Relaxed point defects in Sn3MgO7 (P-1)

Each is one defect in a periodic cell, named by the atoms that it adds and removes. Nearby atoms may have rearranged, and its site needn't be the most stable one. Unless it was free, the lattice is the bulk crystal's, which may come from another functional.

O in place of one Sn atom (Mg8O57Sn23, charge -4), loosely relaxed in r2SCAN:
88
Lattice="-6.4708 4.1929 -6.4603 7.5145 -2.6708 -6.3384 -9.3371 -7.0672 -0.1506" pbc="T T T"
O -1.116 -0.091 -12.089
Sn -7.437 -4.459 -12.006
Sn -2.959 -1.134 -11.774
O -1.517 -2.595 -11.077
O -5.888 -5.052 -10.862
O -8.53 -5.331 -10.433
O -4.141 -2.628 -10.424
Mg -0.852 0.742 -10.318
Sn 0.38 -2.704 -10.116
O -2.728 -0.265 -9.9
O 2.755 -0.49 -9.848
Sn -6.959 -5.653 -9.229
Mg -7.849 -2.138 -9.205
O -0.26 -0.953 -9.221
O -6.145 -0.85 -9.223
O -3.758 -3.093 -9.032
O -9.826 -2.995 -9.013
Sn -3.42 1.413 -9.024
Mg -2.183 -2.025 -8.938
O 1.847 -3.102 -8.833
Mg 3.47 -2.051 -8.822
O -12.53 -3.627 -8.647
O -6.843 -3.742 -8.507
O -0.793 -3.587 -8.522
O -4.949 -5.666 -8.333
O -1.449 1.351 -8.11
O -7.959 -6.224 -7.524
O -2.163 -6.103 -7.529
Sn -5.085 -3.686 -7.549
Sn -3.912 -7.239 -7.433
Sn -10.818 -3.81 -7.405
Sn -6.235 -0.272 -7.366
O -4.46 0.917 -7.385
O -7.978 -1.289 -7.257
Sn -0.339 -0.306 -7.264
Sn 0.936 -3.954 -7.166
O -2.118 -1.209 -7.123
O 3.673 -1.118 -7.076
O -5.043 -1.797 -6.655
O -2.79 -8.741 -6.624
O -10.942 -1.861 -6.636
O 0.805 -1.828 -6.558
O -9.08 -3.781 -6.362
O -3.304 -3.725 -6.409
O -5.641 3.252 -6.278
O 2.715 -3.598 -6.197
O 1.627 -5.839 -5.966
O -11.958 -4.409 -5.835
O -6.118 -4.318 -5.844
O -0.469 -4.142 -5.761
Sn -7.874 -5.263 -5.675
Sn -9.094 -1.772 -5.703
O -3.953 -6.323 -5.556
Sn -2.15 -5.217 -5.6
Sn -3.286 -1.806 -5.603
Sn 2.548 -1.7 -5.506
Sn -4.438 1.801 -5.491
O -6.135 0.544 -5.44
O -0.289 0.599 -5.382
O -6.835 -6.885 -4.75
O -1.295 -6.833 -4.77
O -3.331 0.113 -4.712
O -7.387 -2.025 -4.461
O -1.598 -1.938 -4.314
O 4.237 -1.865 -4.233
Mg -11.774 -3.375 -4.103
O -10.038 -2.579 -4.084
Mg -5.947 -3.488 -4.046
O -4.248 -2.546 -3.961
Sn -4.834 -6.927 -3.855
Mg -0.129 -3.509 -3.909
O 1.562 -2.468 -3.859
Sn -1.416 0.092 -3.77
O -8.06 -4.692 -3.709
O -2.213 -4.563 -3.636
O -11.359 -5.208 -3.065
O -5.468 -5.202 -2.978
Sn -8.582 -2.908 -2.804
Mg -7.559 -6.39 -2.642
Sn -2.765 -2.872 -2.646
O 0.044 -0.215 -2.455
O -6.662 -3.008 -2.06
O -2.607 -0.793 -2.132
O -0.883 -2.819 -1.695
Sn -5.618 -4.568 -1.012
O -3.784 -3.483 -1.041
O -7.378 -5.536 -0.861
Sn -0.976 -0.967 -0.778

O in place of one Sn atom (Mg8O57Sn23, charge -1, atomic moments summing to 0.9 μB), loosely relaxed in r2SCAN:
88
Lattice="-6.4708 4.1929 -6.4603 7.5145 -2.6708 -6.3384 -9.3371 -7.0672 -0.1506" pbc="T T T"
O -0.948 -0.055 -12.143
Sn -7.382 -4.468 -11.972
O -4.423 -2.039 -11.989
Sn -2.728 -0.979 -12.009
O -1.604 -2.584 -11.118
O -5.814 -4.985 -10.792
O -8.464 -5.327 -10.416
Mg -0.801 0.809 -10.338
Sn 0.314 -2.653 -10.162
O -2.793 -0.312 -10.028
O 2.854 -0.461 -9.852
O -5.201 -2.195 -9.815
O -5.837 -1.002 -9.326
O -0.3 -0.919 -9.263
Sn -6.915 -5.664 -9.197
Mg -8.032 -2.319 -9.166
Sn -3.411 1.392 -9.067
O -9.875 -3.047 -9.034
O -4.216 -2.654 -9.021
Mg -2.247 -1.982 -9.021
O 1.804 -3.035 -8.912
Mg 3.487 -2.067 -8.838
O -12.547 -3.656 -8.651
O -0.882 -3.537 -8.557
O -6.814 -3.748 -8.412
O -4.904 -5.652 -8.256
O -7.202 1.269 -8.27
O -1.463 1.339 -8.159
O -7.958 -6.22 -7.508
O -2.147 -6.12 -7.492
Sn -3.877 -7.287 -7.398
Sn -10.837 -3.833 -7.409
O -4.453 0.833 -7.413
Sn -5.152 -3.824 -7.294
Sn 0.834 -3.762 -7.276
O -7.926 -1.301 -7.302
Sn -6.212 -0.282 -7.272
Sn -0.369 -0.273 -7.304
O -2.151 -1.214 -7.187
O 3.692 -1.151 -7.081
O -10.88 -1.887 -6.671
O -2.714 -8.772 -6.635
O -5.093 -1.841 -6.605
O 0.763 -1.791 -6.552
O -9.073 -3.784 -6.356
O -3.264 -3.731 -6.444
O 2.637 -3.629 -6.306
O -5.541 3.252 -6.304
O -11.929 -4.433 -5.831
O -0.356 -4.277 -5.775
O -6.152 -4.374 -5.668
Sn -9.083 -1.804 -5.703
Sn -7.926 -5.295 -5.62
Sn -2.104 -5.259 -5.589
Sn -3.273 -1.79 -5.63
O -3.929 -6.328 -5.525
Sn 2.547 -1.709 -5.529
Sn -4.399 1.787 -5.492
O -6.149 0.591 -5.436
O -0.331 0.611 -5.412
O -6.862 -6.908 -4.742
O -1.254 -6.852 -4.698
O -3.332 0.098 -4.706
O -7.4 -2.006 -4.434
O -1.576 -1.938 -4.369
O 4.23 -1.885 -4.261
Mg -11.761 -3.437 -4.083
Mg -0.152 -3.407 -4.025
O -4.206 -2.593 -3.998
O -10.072 -2.49 -4.025
Sn -4.892 -6.92 -3.854
Mg -5.947 -3.469 -3.923
O 1.573 -2.521 -3.904
Sn -1.401 0.102 -3.783
O -8.081 -4.675 -3.654
O -2.023 -4.571 -3.621
O -11.312 -5.218 -3.039
O -5.482 -5.199 -2.906
Sn -8.595 -2.912 -2.768
Sn -2.705 -2.878 -2.711
Mg -7.524 -6.353 -2.586
O 0.111 -0.243 -2.527
O -2.527 -0.842 -2.137
O -6.651 -2.957 -1.893
O -3.763 -3.424 -1.115
Sn -5.573 -4.563 -0.927
Sn -0.823 -0.974 -0.863
O -7.342 -5.495 -0.806

O in place of one Sn atom (Mg8O57Sn23, charge -3, atomic moments summing to 0.9 μB), loosely relaxed in r2SCAN:
88
Lattice="-6.4708 4.1929 -6.4603 7.5145 -2.6708 -6.3384 -9.3371 -7.0672 -0.1506" pbc="T T T"
O -1.022 -0.041 -12.13
Sn -7.4 -4.47 -11.991
Sn -2.804 -1.005 -11.998
O -1.646 -2.581 -11.102
O -5.842 -5.041 -10.829
O -8.49 -5.338 -10.429
Mg -0.833 0.795 -10.337
Sn 0.326 -2.659 -10.184
O -4.41 -2.714 -9.958
O -2.779 -0.294 -10.02
O 2.802 -0.479 -9.866
O -0.293 -0.926 -9.269
Sn -6.931 -5.659 -9.212
Mg -7.825 -2.172 -9.196
O -6.102 -0.883 -9.24
Sn -3.433 1.391 -9.073
O -9.839 -3.007 -9.026
Mg -2.219 -1.986 -9.017
O 1.798 -3.046 -8.91
O -3.819 -3.099 -8.793
Mg 3.462 -2.061 -8.833
O -12.538 -3.643 -8.668
O -0.847 -3.539 -8.567
O -6.83 -3.765 -8.432
O -4.948 -5.683 -8.271
O -1.463 1.345 -8.169
O -7.971 -6.22 -7.517
O -2.167 -6.097 -7.517
Sn -3.896 -7.267 -7.421
Sn -10.832 -3.818 -7.427
Sn -6.224 -0.293 -7.387
O -4.446 0.886 -7.41
Sn -5.148 -3.792 -7.344
Sn 0.863 -3.812 -7.251
O -7.975 -1.283 -7.253
Sn -0.371 -0.277 -7.304
O -2.143 -1.209 -7.175
O 3.672 -1.124 -7.089
O -10.932 -1.876 -6.654
O -2.748 -8.752 -6.638
O -5.073 -1.829 -6.619
O 0.77 -1.79 -6.576
O -9.096 -3.788 -6.354
O -3.302 -3.75 -6.337
O 2.675 -3.574 -6.325
O -5.587 3.259 -6.301
O -11.948 -4.431 -5.858
O -0.402 -4.227 -5.785
O 1.863 -6.029 -5.737
O -6.16 -4.351 -5.701
Sn -9.111 -1.79 -5.716
Sn -7.927 -5.28 -5.637
Sn -2.127 -5.247 -5.587
Sn -3.286 -1.797 -5.625
O -3.945 -6.342 -5.546
Sn 2.535 -1.683 -5.532
O -6.163 0.567 -5.485
Sn -4.426 1.785 -5.511
O -0.329 0.608 -5.409
O -6.862 -6.889 -4.747
O -1.27 -6.854 -4.742
O -3.333 0.11 -4.729
O -7.419 -2.002 -4.449
O -1.585 -1.938 -4.355
O 4.224 -1.867 -4.262
Mg -11.772 -3.446 -4.107
O -10.081 -2.523 -4.06
Mg -5.953 -3.448 -3.955
O -4.239 -2.527 -3.966
Sn -4.854 -6.913 -3.852
Mg -0.102 -3.565 -3.937
O 1.563 -2.493 -3.916
Sn -1.417 0.098 -3.784
O -8.1 -4.671 -3.675
O -2.154 -4.565 -3.649
O -11.325 -5.203 -3.063
O -5.5 -5.194 -2.939
Sn -8.608 -2.894 -2.791
Sn -2.716 -2.857 -2.712
Mg -7.535 -6.353 -2.62
O 0.084 -0.212 -2.512
O -2.57 -0.78 -2.155
O -6.674 -2.96 -1.969
O -0.846 -2.821 -1.727
O -3.75 -3.44 -1.128
Sn -5.59 -4.549 -0.969
O -7.356 -5.509 -0.837
Sn -0.887 -0.955 -0.846

O in place of one Sn atom (Mg8O57Sn23, charge +1, atomic moments summing to 0.8 μB), loosely relaxed in r2SCAN:
88
Lattice="-6.4708 4.1929 -6.4603 7.5145 -2.6708 -6.3384 -9.3371 -7.0672 -0.1506" pbc="T T T"
O -0.901 0.032 -12.062
Sn -7.477 -4.443 -12.025
Sn -2.621 -0.914 -11.937
O -4.354 -2.226 -11.634
O -1.575 -2.559 -11.125
O -5.756 -5.012 -10.842
O -8.409 -5.294 -10.404
O -4.898 -2.717 -10.442
Mg -0.761 0.866 -10.259
Sn 0.351 -2.644 -10.174
O -2.825 -0.33 -9.98
O 2.89 -0.4 -9.909
O -4.025 -2.912 -9.445
O -6.333 -0.812 -9.36
O -0.272 -0.906 -9.25
Mg -7.979 -2.278 -9.179
Sn -6.932 -5.716 -9.141
Sn -3.412 1.412 -9.061
O -9.851 -3.033 -9.033
Mg -2.186 -1.982 -9.01
O 1.823 -3.01 -8.895
Mg 3.5 -2.033 -8.859
O -12.525 -3.627 -8.652
O -6.721 -3.754 -8.58
O -0.86 -3.534 -8.557
O -4.919 -5.666 -8.293
O -1.459 1.35 -8.155
O -7.385 1.338 -8.132
O -7.976 -6.212 -7.486
O -2.161 -6.125 -7.5
O -4.509 0.875 -7.457
Sn -3.907 -7.274 -7.39
Sn -10.825 -3.815 -7.41
Sn -6.278 -0.269 -7.36
Sn -5.145 -3.824 -7.342
Sn 0.825 -3.732 -7.275
O -7.964 -1.337 -7.267
Sn -0.384 -0.273 -7.276
O -2.149 -1.221 -7.186
O 3.66 -1.148 -7.08
O -5.013 -1.824 -6.851
O -2.759 -8.755 -6.636
O -10.901 -1.856 -6.641
O -3.278 -3.728 -6.472
O 0.761 -1.788 -6.526
O -9.092 -3.789 -6.331
O -5.552 3.296 -6.285
O 2.58 -3.706 -6.199
O -11.975 -4.376 -5.838
O -0.365 -4.274 -5.779
O -6.191 -4.33 -5.74
Sn -9.078 -1.81 -5.679
Sn -3.303 -1.786 -5.652
Sn -7.938 -5.295 -5.594
Sn -2.112 -5.244 -5.603
Sn -4.418 1.767 -5.555
O -3.934 -6.308 -5.534
Sn 2.543 -1.703 -5.512
O -6.131 0.547 -5.474
O -0.345 0.618 -5.393
O -6.852 -6.891 -4.736
O -1.238 -6.842 -4.738
O -3.347 0.108 -4.741
O -7.392 -2.003 -4.405
O -1.62 -1.944 -4.354
O 4.237 -1.889 -4.253
Mg -0.144 -3.339 -4.065
Mg -11.684 -3.548 -4.046
Mg -5.972 -3.481 -3.972
O -4.243 -2.583 -4.012
O -10.072 -2.49 -4.009
Sn -4.873 -6.924 -3.863
O 1.571 -2.465 -3.881
Sn -1.425 0.075 -3.785
O -8.039 -4.66 -3.633
O -2.106 -4.56 -3.593
O -11.335 -5.258 -3.017
O -5.43 -5.173 -2.961
Sn -8.583 -2.904 -2.75
Sn -2.779 -2.846 -2.669
Mg -7.548 -6.397 -2.6
O 0.08 -0.249 -2.519
O -2.591 -0.822 -2.119
O -6.634 -2.966 -1.818
Sn -5.574 -4.615 -1.023
O -3.892 -3.381 -0.992
Sn -0.854 -0.954 -0.854
O -7.329 -5.506 -0.798

Mg in place of one O atom (Mg9O55Sn24, charge +2), loosely relaxed in r2SCAN:
88
Lattice="-6.4708 4.1929 -6.4603 7.5145 -2.6708 -6.3384 -9.3371 -7.0672 -0.1506" pbc="T T T"
Sn -7.451 -4.552 -12.081
O -0.817 0.022 -12.078
Sn -2.447 -1.019 -12.034
O -7.506 -2.677 -11.176
O -1.606 -2.639 -11.14
O -5.729 -4.888 -10.875
O -8.377 -5.276 -10.424
Sn -5.343 -2.905 -10.401
Mg -0.709 0.893 -10.284
Sn 0.343 -2.655 -10.202
O -3.029 -0.448 -10.089
O 2.931 -0.376 -9.933
O -6.012 -0.888 -9.396
O -0.357 -0.927 -9.307
Sn -6.881 -5.678 -9.178
O -9.864 -3.06 -9.05
Mg -8.089 -2.191 -9.092
O -3.946 -3.144 -8.972
Sn -3.376 1.419 -9.046
O 1.809 -2.979 -8.892
Mg -2.318 -2.098 -8.944
Mg 3.507 -2.029 -8.899
O -12.534 -3.633 -8.681
O -6.601 -3.621 -8.71
O -0.868 -3.568 -8.54
O -4.959 -5.724 -8.259
O -1.445 1.332 -8.224
O -7.963 -6.22 -7.557
O -2.131 -6.109 -7.46
O -4.469 0.847 -7.469
Sn -3.882 -7.29 -7.392
Sn -10.831 -3.828 -7.421
Sn -4.972 -3.818 -7.364
Sn -6.201 -0.345 -7.418
Sn 0.791 -3.731 -7.314
O -7.955 -1.305 -7.283
Sn -0.378 -0.292 -7.326
O -2.155 -1.199 -7.173
O 3.705 -1.228 -7.078
O -2.723 -8.795 -6.689
O -5.057 -1.85 -6.672
O -10.9 -1.865 -6.65
O 0.783 -1.804 -6.547
O -9.04 -3.807 -6.444
O -5.542 3.242 -6.357
O -3.196 -3.737 -6.291
O 2.535 -3.842 -6.116
O -11.948 -4.459 -5.884
O -6.142 -4.376 -5.832
Sn -7.906 -5.308 -5.665
Sn -9.051 -1.878 -5.707
O -0.17 -4.308 -5.6
Sn -3.318 -1.76 -5.626
Sn -4.424 1.74 -5.564
O -3.819 -6.404 -5.498
Sn -2.04 -5.239 -5.55
Sn 2.553 -1.712 -5.535
O -6.155 0.548 -5.515
O -0.311 0.608 -5.445
O -6.834 -6.922 -4.767
O -3.359 0.124 -4.701
Mg 1.586 -4.519 -4.465
O -7.398 -2.013 -4.408
O -1.662 -1.899 -4.354
O 4.213 -1.945 -4.259
Mg -11.743 -3.572 -4.106
Mg -5.984 -3.506 -4.051
O -10.056 -2.61 -4.08
O -4.319 -2.513 -3.982
Sn -4.876 -6.927 -3.872
O 1.549 -2.599 -3.904
Mg -0.363 -3.231 -3.777
Sn -1.417 0.116 -3.836
O -8.002 -4.668 -3.699
O -2.153 -4.555 -3.597
O -11.303 -5.253 -3.024
O -5.436 -5.178 -2.966
Sn -8.602 -2.936 -2.77
Mg -7.552 -6.39 -2.658
Sn -2.863 -2.844 -2.698
O 0.103 -0.304 -2.609
O -2.594 -0.849 -2.098
O -6.662 -2.971 -1.801
O -0.888 -2.905 -1.763
Sn -5.604 -4.624 -1.021
O -3.875 -3.433 -1.019
O -7.367 -5.525 -0.858
Sn -0.828 -0.991 -0.94

Mg in place of one O atom (Mg9O55Sn24, charge +4), loosely relaxed in r2SCAN:
88
Lattice="-6.4708 4.1929 -6.4603 7.5145 -2.6708 -6.3384 -9.3371 -7.0672 -0.1506" pbc="T T T"
Sn -7.393 -4.535 -12.07
O -0.939 -0.091 -12.128
Sn -2.762 -0.929 -11.984
O -4.465 -2.144 -11.869
O -7.434 -2.651 -11.132
O -1.693 -2.59 -11.113
O -5.684 -4.746 -10.812
O -8.352 -5.255 -10.443
Mg -0.738 0.949 -10.408
Sn -5.502 -2.737 -10.223
Sn 0.134 -2.444 -10.179
O -2.842 -0.365 -10.025
O 2.979 -0.369 -9.948
O -6.064 -0.963 -9.353
O -0.101 -0.684 -9.365
Sn -6.875 -5.658 -9.185
O 1.832 -3.064 -9.118
Mg -2.441 -2.119 -9.11
Sn -3.37 1.385 -9.089
O -9.866 -3.105 -9.029
Mg -8.156 -2.224 -8.977
O -4.082 -3.009 -8.835
Mg 3.483 -1.971 -8.779
O -12.538 -3.654 -8.645
O -6.681 -3.622 -8.572
O -0.865 -3.489 -8.584
O -4.946 -5.696 -8.245
O -7.158 1.299 -8.2
O -1.445 1.363 -8.175
O -7.907 -6.148 -7.516
Sn -3.894 -7.297 -7.358
O -2.167 -6.11 -7.438
Sn -10.835 -3.836 -7.396
O -2 -1.206 -7.436
Sn -6.129 -0.347 -7.423
Sn -0.28 -0.186 -7.406
O -4.4 0.783 -7.43
Sn -5.055 -3.856 -7.268
Sn 0.829 -3.732 -7.331
O -7.924 -1.231 -7.233
O 3.674 -1.136 -7.043
O 0.802 -1.765 -6.68
O -2.73 -8.786 -6.609
O -10.855 -1.887 -6.647
O -9.045 -3.795 -6.368
O -4.959 -1.843 -6.39
O 2.587 -3.641 -6.319
O -5.534 3.242 -6.332
O -3.305 -3.787 -6.134
Sn -2.907 -1.854 -5.894
O -11.914 -4.485 -5.814
O -0.372 -4.247 -5.787
O -6.188 -4.347 -5.717
Sn -9.045 -1.842 -5.677
Sn -7.966 -5.33 -5.614
Sn -4.389 1.772 -5.579
O -3.824 -6.404 -5.47
Sn -2.059 -5.306 -5.523
Sn 2.52 -1.689 -5.517
O -6.107 0.489 -5.445
O -0.362 0.53 -5.425
O -6.86 -6.88 -4.719
O -3.433 -0.146 -4.746
Mg -5.301 -1.108 -4.58
O -7.257 -1.931 -4.434
O -1.645 -2.07 -4.317
O 4.23 -1.893 -4.28
Mg -11.73 -3.529 -4.063
Mg -0.027 -3.482 -3.995
O -10.031 -2.536 -4.024
Mg -6.279 -3.792 -3.866
O 1.589 -2.471 -3.893
Sn -4.88 -6.947 -3.836
Sn -1.438 0.055 -3.776
O -8.065 -4.667 -3.632
O -2.248 -4.65 -3.556
O -11.37 -5.308 -3.001
O -5.346 -5.171 -2.908
Sn -8.628 -2.896 -2.696
Mg -7.572 -6.464 -2.593
Sn -2.542 -2.991 -2.515
O 0.051 -0.287 -2.524
O -2.606 -0.931 -2.158
O -6.652 -2.96 -1.884
O -3.871 -3.365 -1.095
Sn -5.56 -4.612 -0.936
O -7.343 -5.502 -0.849
Sn -0.854 -0.973 -0.848

Mg in place of one O atom (Mg9O55Sn24, charge +3, atomic moments summing to 0.6 μB), loosely relaxed in r2SCAN:
88
Lattice="-6.4708 4.1929 -6.4603 7.5145 -2.6708 -6.3384 -9.3371 -7.0672 -0.1506" pbc="T T T"
Sn -7.408 -4.56 -12.08
O -0.938 -0.092 -12.119
Sn -2.75 -0.948 -11.983
O -4.469 -2.147 -11.854
O -7.437 -2.67 -11.148
O -1.685 -2.601 -11.09
O -5.695 -4.751 -10.811
O -8.36 -5.264 -10.439
Mg -0.742 0.929 -10.402
Sn -5.521 -2.73 -10.226
Sn 0.144 -2.457 -10.163
O -2.834 -0.37 -10.021
O 2.978 -0.36 -9.942
O -6.066 -0.96 -9.343
O -0.114 -0.697 -9.346
Sn -6.873 -5.65 -9.182
O 1.827 -3.043 -9.096
Mg -2.437 -2.117 -9.081
Sn -3.384 1.374 -9.091
O -9.858 -3.105 -9.025
Mg -8.161 -2.188 -8.988
O -4.081 -3.02 -8.869
Mg 3.491 -1.96 -8.787
O -12.535 -3.67 -8.65
O -6.689 -3.616 -8.576
O -0.86 -3.496 -8.564
O -4.946 -5.686 -8.236
O -1.453 1.357 -8.171
O -7.912 -6.147 -7.52
Sn -3.885 -7.296 -7.365
O -2.142 -6.128 -7.444
Sn -10.834 -3.842 -7.395
O -2.023 -1.197 -7.402
Sn -6.188 -0.312 -7.427
Sn -0.291 -0.192 -7.386
O -4.452 0.812 -7.447
Sn -5.049 -3.828 -7.279
Sn 0.837 -3.734 -7.314
O -7.911 -1.292 -7.208
O 3.675 -1.126 -7.043
O 0.808 -1.762 -6.674
O -2.738 -8.807 -6.625
O -10.86 -1.905 -6.624
O -9.047 -3.801 -6.359
O -4.97 -1.825 -6.417
O 2.606 -3.648 -6.323
O -5.564 3.213 -6.328
O -3.262 -3.789 -6.214
Sn -2.934 -1.85 -5.851
O -11.928 -4.473 -5.82
O -0.347 -4.255 -5.771
O -6.162 -4.347 -5.717
Sn -9.046 -1.849 -5.662
Sn -7.939 -5.32 -5.617
Sn -4.395 1.758 -5.572
O -3.816 -6.41 -5.472
Sn -2.046 -5.305 -5.535
Sn 2.523 -1.702 -5.517
O -6.107 0.461 -5.428
O -0.343 0.568 -5.425
O -3.43 -0.083 -4.753
O -6.849 -6.889 -4.726
Mg -5.27 -1.163 -4.537
O -1.558 -1.981 -4.375
O -7.257 -1.944 -4.405
O 4.232 -1.905 -4.28
Mg -11.733 -3.514 -4.069
O -10.021 -2.549 -4.012
Mg -6.195 -3.783 -3.856
Mg -0.093 -3.465 -3.95
O 1.579 -2.494 -3.902
Sn -4.871 -6.964 -3.84
Sn -1.415 0.084 -3.776
O -8.018 -4.661 -3.636
O -2.191 -4.634 -3.595
O -11.34 -5.265 -3.014
O -5.363 -5.219 -2.883
Sn -8.596 -2.904 -2.702
Sn -2.773 -2.91 -2.688
Mg -7.546 -6.454 -2.591
O 0.073 -0.277 -2.521
O -2.598 -0.845 -2.176
O -6.633 -2.966 -1.866
O -0.845 -2.916 -1.79
O -3.835 -3.421 -1.042
Sn -5.548 -4.615 -0.917
Sn -0.882 -1.014 -0.883
O -7.33 -5.517 -0.836

Mg in place of one O atom (Mg9O55Sn24, charge +1, atomic moments summing to 0.8 μB), loosely relaxed in r2SCAN:
88
Lattice="-6.4708 4.1929 -6.4603 7.5145 -2.6708 -6.3384 -9.3371 -7.0672 -0.1506" pbc="T T T"
Sn -7.454 -4.547 -12.077
Sn -2.451 -1.04 -12.059
O -0.821 0.019 -12.082
O -1.597 -2.647 -11.131
O -5.737 -4.899 -10.864
O -8.385 -5.287 -10.423
Sn -5.329 -2.904 -10.389
Mg -0.72 0.886 -10.292
Sn 0.34 -2.658 -10.202
O -3.025 -0.446 -10.089
O 2.932 -0.376 -9.927
O -6.015 -0.873 -9.382
O -0.353 -0.923 -9.309
Sn -6.882 -5.671 -9.178
O -9.858 -3.066 -9.055
Mg -8.086 -2.185 -9.095
Mg -2.319 -2.095 -8.952
Sn -3.377 1.412 -9.048
O -3.933 -3.157 -8.945
O 1.81 -2.973 -8.895
Mg 3.51 -2.027 -8.901
O -12.535 -3.64 -8.679
O -6.607 -3.621 -8.699
O -0.871 -3.553 -8.543
O -4.965 -5.727 -8.254
O -1.44 1.331 -8.226
O -7.958 -6.225 -7.557
O -2.143 -6.107 -7.463
O -4.459 0.85 -7.461
Sn -3.886 -7.29 -7.39
Sn -10.825 -3.832 -7.421
Sn -4.975 -3.819 -7.357
Sn -6.204 -0.335 -7.419
Sn 0.791 -3.736 -7.317
O -7.953 -1.305 -7.283
Sn -0.379 -0.291 -7.331
O -2.158 -1.195 -7.179
O 3.701 -1.227 -7.08
O -2.733 -8.795 -6.682
O -10.888 -1.895 -6.652
O -5.06 -1.846 -6.673
O 0.777 -1.803 -6.553
O -9.026 -3.818 -6.446
O -3.194 -3.737 -6.287
O -5.542 3.244 -6.35
O 2.53 -3.83 -6.121
O -11.944 -4.465 -5.88
O -6.136 -4.38 -5.819
Sn -7.901 -5.314 -5.662
Sn -9.052 -1.88 -5.711
Sn -2.042 -5.247 -5.551
O -0.173 -4.309 -5.604
Sn -3.318 -1.756 -5.632
Sn -4.422 1.744 -5.561
O -3.838 -6.397 -5.501
Sn 2.549 -1.72 -5.537
O -6.153 0.552 -5.511
O -0.313 0.606 -5.448
O -6.839 -6.93 -4.766
O -1.079 -6.88 -4.708
O -3.357 0.126 -4.702
Mg 1.588 -4.539 -4.47
O -7.397 -2.018 -4.413
O -1.654 -1.898 -4.366
O 4.211 -1.942 -4.258
Mg -11.747 -3.57 -4.105
O -10.057 -2.618 -4.08
Mg -5.984 -3.513 -4.032
O -4.323 -2.504 -3.999
Sn -4.879 -6.917 -3.862
O 1.548 -2.607 -3.908
Mg -0.364 -3.243 -3.781
Sn -1.412 0.119 -3.832
O -8.008 -4.671 -3.701
O -2.149 -4.555 -3.611
O -11.301 -5.245 -3.024
O -5.449 -5.183 -2.939
Sn -8.604 -2.933 -2.77
Sn -2.858 -2.836 -2.717
Mg -7.541 -6.38 -2.648
O 0.112 -0.291 -2.606
O -2.578 -0.825 -2.118
O -6.688 -2.958 -1.827
O -0.865 -2.888 -1.772
O -3.829 -3.432 -1.059
Sn -5.603 -4.596 -0.968
O -7.383 -5.526 -0.853
Sn -0.826 -0.988 -0.94

Mg in place of one Sn atom (Mg9O56Sn23, charge -1, atomic moments summing to 0.8 μB), loosely relaxed in r2SCAN:
88
Lattice="-6.4708 4.1929 -6.4603 7.5145 -2.6708 -6.3384 -9.3371 -7.0672 -0.1506" pbc="T T T"
O -0.989 -0.051 -12.135
Sn -7.419 -4.512 -12.038
Sn -2.764 -1.001 -11.97
O -4.452 -2.141 -11.913
O -1.626 -2.588 -11.099
O -5.774 -4.776 -10.797
O -8.445 -5.316 -10.443
Mg -5.571 -2.71 -10.37
Mg -0.794 0.803 -10.342
Sn 0.308 -2.633 -10.191
O -2.798 -0.33 -10.003
O 2.949 -0.352 -9.912
O -6.055 -0.995 -9.304
O -0.258 -0.892 -9.277
Sn -6.914 -5.611 -9.199
Mg -8.065 -2.193 -9.065
Sn -3.404 1.392 -9.078
O -9.853 -3.048 -9.039
O -4.098 -2.918 -9.01
Mg -2.32 -2.051 -8.972
O 1.798 -2.987 -8.923
Mg 3.495 -2.03 -8.877
O -12.533 -3.644 -8.671
O -6.746 -3.66 -8.539
O -0.876 -3.535 -8.548
O -4.93 -5.661 -8.274
O -1.462 1.349 -8.163
O -7.963 -6.177 -7.537
O -2.137 -6.119 -7.481
Sn -3.882 -7.276 -7.407
Sn -10.837 -3.821 -7.414
Sn -5.074 -3.775 -7.363
Sn -6.207 -0.323 -7.39
O -4.459 0.852 -7.446
Sn 0.821 -3.728 -7.282
Sn -0.367 -0.261 -7.318
O -7.97 -1.277 -7.238
O -2.134 -1.214 -7.167
O 3.688 -1.15 -7.092
O -10.892 -1.879 -6.681
O -2.736 -8.774 -6.64
O -5.039 -1.824 -6.632
O 0.778 -1.765 -6.562
O -3.248 -3.751 -6.354
O -9.086 -3.78 -6.345
O 2.605 -3.654 -6.276
O -5.561 3.245 -6.304
O -11.97 -4.399 -5.855
O -6.141 -4.342 -5.758
O -0.331 -4.268 -5.745
Sn -9.112 -1.804 -5.678
Sn -7.905 -5.279 -5.644
Sn -2.075 -5.256 -5.568
Sn -3.26 -1.798 -5.607
O -3.855 -6.379 -5.506
Sn 2.554 -1.71 -5.532
O -6.148 0.561 -5.488
Sn -4.411 1.746 -5.543
O -0.312 0.616 -5.415
O -6.833 -6.889 -4.766
O -1.065 -6.837 -4.712
O -3.321 0.11 -4.707
O -7.42 -2.004 -4.413
O -1.57 -1.953 -4.344
O 4.24 -1.886 -4.269
Mg -11.807 -3.474 -4.082
Mg -5.95 -3.473 -3.977
O -4.23 -2.555 -3.971
O -10.109 -2.497 -4
Sn -4.878 -6.919 -3.854
Mg -0.107 -3.473 -3.932
O 1.576 -2.487 -3.901
Sn -1.383 0.092 -3.786
O -8.045 -4.652 -3.677
O -2.111 -4.594 -3.598
O -11.294 -5.222 -3.04
O -5.471 -5.188 -2.928
Sn -8.592 -2.906 -2.765
Sn -2.733 -2.863 -2.692
Mg -7.521 -6.358 -2.614
O 0.11 -0.235 -2.508
O -2.552 -0.814 -2.143
O -6.656 -2.944 -1.865
O -0.806 -2.885 -1.771
O -3.805 -3.403 -1.089
Sn -5.579 -4.551 -0.947
Sn -0.863 -0.99 -0.862
O -7.344 -5.501 -0.831
